Relaxed structures: C2/m Ca3V2O8(100) on R3m GeTe(11-20)

2 cells of Ca3V2O8(100) on 3 of GeTe(11-20), with [001] along [1-100]; the film is strained by +2.8% and −2.0% in the plane and −0.9% along its normal. The learned potential PET-MAD placed the film on the substrate, for up to three pairs of terminations. DFT then relaxed up to 6 Å on each side of the interface, with the rest of the substrate held and the rest of the film rigid, and the same atoms of each slab alone.

The interface (30 Ca, 33 Ge, 80 O, 33 Te and 20 V atoms), relaxed in r2SCAN+rVV10:
196
Lattice="-4.0385 6.0019 0 -8.92 -6.0019 0 0 0 57.6" pbc="T T F"
Te -9.135 -3.241 6.872
Te -8.854 2.761 6.872
Te -4.534 2.761 6.872
Ge -8.939 0.068 7.141
Ge -4.619 0.068 7.141
Ge -0.3 0.068 7.141
Ge -6.84 -3.065 8.752
Ge -6.559 2.937 8.752
Ge -2.24 2.937 8.752
Te -11.156 -0.219 8.945
Te -6.836 -0.219 8.945
Te -2.517 -0.219 8.945
Te -9.098 -3.207 11.139
Te -4.778 -3.207 11.139
Te -4.497 2.795 11.139
Ge -8.726 0.078 11.217
Ge -4.406 0.078 11.217
Ge -0.087 0.078 11.217
Ge -6.639 -3.014 13.202
Te -11.106 -0.207 13.202
Te -6.787 -0.207 13.202
Te -2.467 -0.207 13.202
Ge -6.358 2.988 13.202
Ge -2.038 2.988 13.202
Te -9.087 -3.208 15.29
Te -4.768 -3.208 15.29
Ge -8.658 -0.013 15.29
Ge -4.338 -0.013 15.29
Ge -0.019 -0.013 15.29
Te -4.487 2.794 15.29
Ge -6.639 -3.014 17.379
Te -11.106 -0.207 17.379
Te -6.787 -0.207 17.379
Te -2.467 -0.207 17.379
Ge -6.358 2.988 17.379
Ge -2.038 2.988 17.379
Te -9.087 -3.208 19.467
Te -4.768 -3.208 19.467
Ge -8.658 -0.013 19.467
Ge -4.338 -0.013 19.467
Ge -0.019 -0.013 19.467
Te -4.487 2.794 19.467
Ge -6.639 -3.014 21.555
Te -11.106 -0.207 21.555
Te -6.787 -0.207 21.555
Te -2.467 -0.207 21.555
Ge -6.358 2.988 21.555
Ge -2.038 2.988 21.555
Te -9.137 -3.216 23.629
Te -4.748 -3.179 23.595
Ge -0.198 0.04 23.627
Ge -8.676 0.113 23.572
Te -4.433 2.82 23.638
Ge -4.297 0.042 23.695
Ge -6.38 3.113 25.723
Ge -6.917 -2.956 25.777
Te -11.107 -0.178 25.842
Te -6.837 -0.113 25.842
Te -2.467 -0.126 25.768
Ge -2.072 2.926 25.886
Te -4.898 -3.1 27.516
Ge -8.897 0.213 27.554
Te -8.919 -3.085 27.839
Te -4.506 2.932 27.805
Ge -8.827 -5.762 27.945
Ge -4.961 0.43 28.47
O -11.69 0.13 29.542
O -7.296 3.148 29.903
Ca -2.019 -0.97 30
Ca -6.424 -3.935 30.111
O -5.725 0.908 30.208
O -10.417 -2.176 30.482
V -11.568 -1.064 30.852
V -7.037 1.87 30.901
O -8.55 1.059 31.219
O -4.179 4.215 31.287
O -6.242 -1.966 31.362
O -1.734 0.963 31.353
O -8.086 -3.777 31.746
O -3.622 -0.763 31.747
Ca -8.599 -1.359 31.827
Ca -4.002 1.694 31.855
O -10.858 -0.303 32.223
O -6.325 2.521 32.321
V -9.545 -4.344 32.452
V -5.081 -1.35 32.453
O -10.22 -3.018 33.281
O -5.731 -0.061 33.342
Ca -10.332 1.663 33.427
Ca -5.866 4.658 33.358
O -9.123 -5.537 33.621
O -4.654 -2.59 33.574
O -8.716 -0.184 33.908
O -4.218 2.847 33.914
Ca -11.513 -1.364 34.251
Ca -7.04 1.587 34.299
O -7.438 -2.643 34.418
O -2.968 0.383 34.388
V -8.263 -1.352 35.1
V -3.798 1.658 35.097
O -11.118 0.642 35.574
O -6.658 3.643 35.574
Ca -9.4 -4.471 35.901
Ca -4.94 -1.47 35.901
O -8.774 2.025 35.85
O -4.314 5.026 35.85
O -9.604 -1.959 35.956
O -5.144 1.042 35.956
O -7.259 -0.584 36.239
O -2.799 2.417 36.239
V -10.111 1.413 36.718
V -5.651 4.414 36.718
O -6.945 -3.34 37.461
O -2.485 -0.339 37.461
Ca -11.319 -1.631 37.607
Ca -6.859 1.37 37.607
O -9.544 0.29 37.889
O -5.084 3.291 37.889
O -9.844 -3.533 38.138
O -5.384 -0.532 38.138
Ca -8.074 -1.616 38.425
Ca -3.614 1.385 38.425
O -12.449 0.092 38.571
O -7.989 3.093 38.571
V -9.28 -4.656 39.311
V -4.82 -1.655 39.311
O -7.673 0.338 39.793
O -3.213 3.339 39.793
O -9.79 -1.28 40.07
Ca -9.994 1.227 40.121
O -5.33 1.721 40.07
Ca -5.534 4.228 40.121
O -6.16 -2.263 40.175
O -1.7 0.738 40.175
O -8.275 -3.889 40.459
O -3.815 -0.889 40.459
V -11.126 -1.893 40.937
V -6.666 1.109 40.937
O -11.999 -0.643 41.68
O -7.539 2.358 41.68
Ca -7.874 -1.935 41.827
Ca -3.414 1.066 41.827
O -10.56 -3.015 42.109
O -6.1 -0.014 42.109
O -6.399 -3.837 42.357
O -1.939 -0.836 42.357
Ca -9.089 -4.921 42.644
Ca -4.629 -1.92 42.644
O -9.005 -0.213 42.791
O -4.545 2.788 42.791
V -9.874 1.041 43.53
V -5.414 4.042 43.53
O -8.689 -2.967 44.013
O -4.229 0.034 44.013
Ca -11.01 -2.078 44.34
O -6.346 -1.584 44.289
Ca -6.55 0.923 44.34
O -1.886 1.417 44.289
O -11.214 0.434 44.395
O -6.754 3.434 44.395
O -8.869 1.808 44.678
O -4.409 4.809 44.678
V -7.682 -2.197 45.157
V -3.222 0.804 45.157
O -8.512 -0.91 45.835
O -4.052 2.091 45.835
Ca -8.914 -5.165 46.064
Ca -4.454 -2.164 46.064
O -7.243 -3.378 46.342
O -2.783 -0.377 46.342
O -11.306 -0.947 46.669
Ca -9.654 0.824 46.732
O -6.846 2.054 46.669
Ca -5.194 3.825 46.732
O -10.176 -3.455 46.976
O -5.716 -0.454 46.976
V -10.911 -2.176 47.818
V -6.451 0.825 47.818
O -5.206 -3.254 48.082
O -0.746 -0.253 48.082
Ca -7.533 -2.244 48.443
O -7.939 0.234 48.442
Ca -3.073 0.757 48.443
O -3.479 3.235 48.442
O -9.839 -1.51 48.965
O -5.379 1.491 48.965
O -7.583 -4.554 49.149
O -3.123 -1.553 49.149
V -9.072 -5.436 49.512
V -4.612 -2.435 49.512
O -5.935 -1.509 49.941
Ca -9.632 0.611 49.944
O -1.475 1.492 49.941
Ca -5.172 3.612 49.944
O -8.394 2.36 50.663
O -3.934 5.361 50.663

The strained slab of C2/m Ca3V2O8(100) alone (30 Ca, 80 O and 20 V atoms), relaxed in r2SCAN+rVV10:
130
Lattice="-4.0385 6.0019 0 -8.92 -6.0019 0 0 0 34.56" pbc="T T F"
O -11.601 0.133 6.768
O -7.135 3.136 6.767
Ca -6.332 -4.108 7.433
Ca -1.87 -1.103 7.43
O -10.04 -2.019 7.486
O -5.576 0.982 7.485
V -11.354 -1.081 7.912
V -6.891 1.92 7.909
O -8.388 1.036 8.246
O -3.931 4.039 8.254
O -6.124 -2.009 8.434
O -1.665 0.994 8.435
O -8.018 -3.749 8.971
Ca -8.437 -1.27 8.979
O -3.557 -0.75 8.97
Ca -3.977 1.729 8.981
O -10.763 -0.279 9.348
O -6.304 2.718 9.349
V -9.514 -4.342 9.584
V -5.053 -1.343 9.583
O -10.261 -3.072 10.434
O -5.799 -0.072 10.433
O -9.13 -5.575 10.734
O -4.669 -2.575 10.733
Ca -10.362 1.67 10.671
Ca -5.902 4.67 10.669
O -8.723 -0.132 11.075
O -4.264 2.87 11.076
Ca -11.519 -1.355 11.338
Ca -7.058 1.644 11.339
O -7.462 -2.599 11.576
O -3.002 0.402 11.575
V -8.295 -1.314 12.262
V -3.835 1.687 12.262
O -11.152 0.668 12.733
O -6.692 3.669 12.733
O -8.808 2.051 13.009
O -4.348 5.052 13.009
Ca -9.434 -4.445 13.06
O -9.638 -1.933 13.115
Ca -4.974 -1.444 13.06
O -5.178 1.068 13.115
O -7.293 -0.558 13.398
O -2.833 2.443 13.398
V -10.145 1.439 13.877
V -5.685 4.44 13.877
O -6.979 -3.314 14.62
O -2.518 -0.313 14.62
Ca -11.353 -1.605 14.766
Ca -6.893 1.396 14.766
O -9.578 0.316 15.048
O -5.118 3.317 15.048
O -9.878 -3.507 15.297
O -5.418 -0.506 15.297
Ca -8.108 -1.589 15.584
Ca -3.648 1.411 15.584
O -12.483 0.118 15.73
O -8.023 3.119 15.73
V -9.314 -4.63 16.47
V -4.854 -1.629 16.47
O -7.707 0.364 16.952
O -3.247 3.365 16.952
O -9.824 -1.254 17.229
O -5.364 1.747 17.229
O -6.194 -2.237 17.334
O -1.734 0.764 17.334
Ca -10.028 1.253 17.279
Ca -5.568 4.254 17.279
O -8.309 -3.863 17.618
O -3.849 -0.862 17.618
V -11.16 -1.866 18.096
V -6.7 1.135 18.096
O -12.033 -0.617 18.839
O -7.573 2.384 18.839
Ca -7.908 -1.909 18.985
Ca -3.448 1.092 18.985
O -10.594 -2.989 19.268
O -6.134 0.012 19.268
O -6.433 -3.811 19.516
O -1.973 -0.81 19.516
Ca -9.123 -4.895 19.803
Ca -4.663 -1.894 19.803
O -9.039 -0.186 19.95
O -4.579 2.815 19.95
V -9.908 1.068 20.689
V -5.448 4.069 20.689
O -8.723 -2.941 21.172
O -4.263 0.06 21.172
O -6.38 -1.558 21.448
O -1.92 1.443 21.448
Ca -11.044 -2.052 21.499
Ca -6.584 0.949 21.499
O -11.248 0.46 21.554
O -6.788 3.461 21.554
O -8.903 1.834 21.837
O -4.443 4.835 21.837
V -7.716 -2.17 22.316
V -3.256 0.831 22.316
O -8.546 -0.884 22.994
O -4.086 2.117 22.994
Ca -8.948 -5.139 23.223
Ca -4.488 -2.138 23.223
O -7.277 -3.352 23.501
O -2.817 -0.351 23.501
O -11.34 -0.921 23.828
O -6.88 2.08 23.828
Ca -9.688 0.851 23.891
Ca -5.228 3.851 23.891
O -10.21 -3.429 24.135
O -5.75 -0.428 24.135
V -10.945 -2.15 24.977
V -6.485 0.851 24.977
O -5.24 -3.228 25.241
O -0.78 -0.227 25.241
Ca -7.567 -2.218 25.602
O -7.973 0.26 25.601
Ca -3.107 0.783 25.602
O -3.513 3.261 25.601
O -9.873 -1.484 26.124
O -5.413 1.517 26.124
O -7.617 -4.528 26.308
O -3.157 -1.527 26.308
V -9.106 -5.41 26.671
V -4.647 -2.409 26.671
O -5.969 -1.483 27.1
Ca -9.666 0.637 27.103
O -1.509 1.518 27.1
Ca -5.206 3.638 27.103
O -8.428 2.386 27.822
O -3.968 5.387 27.822
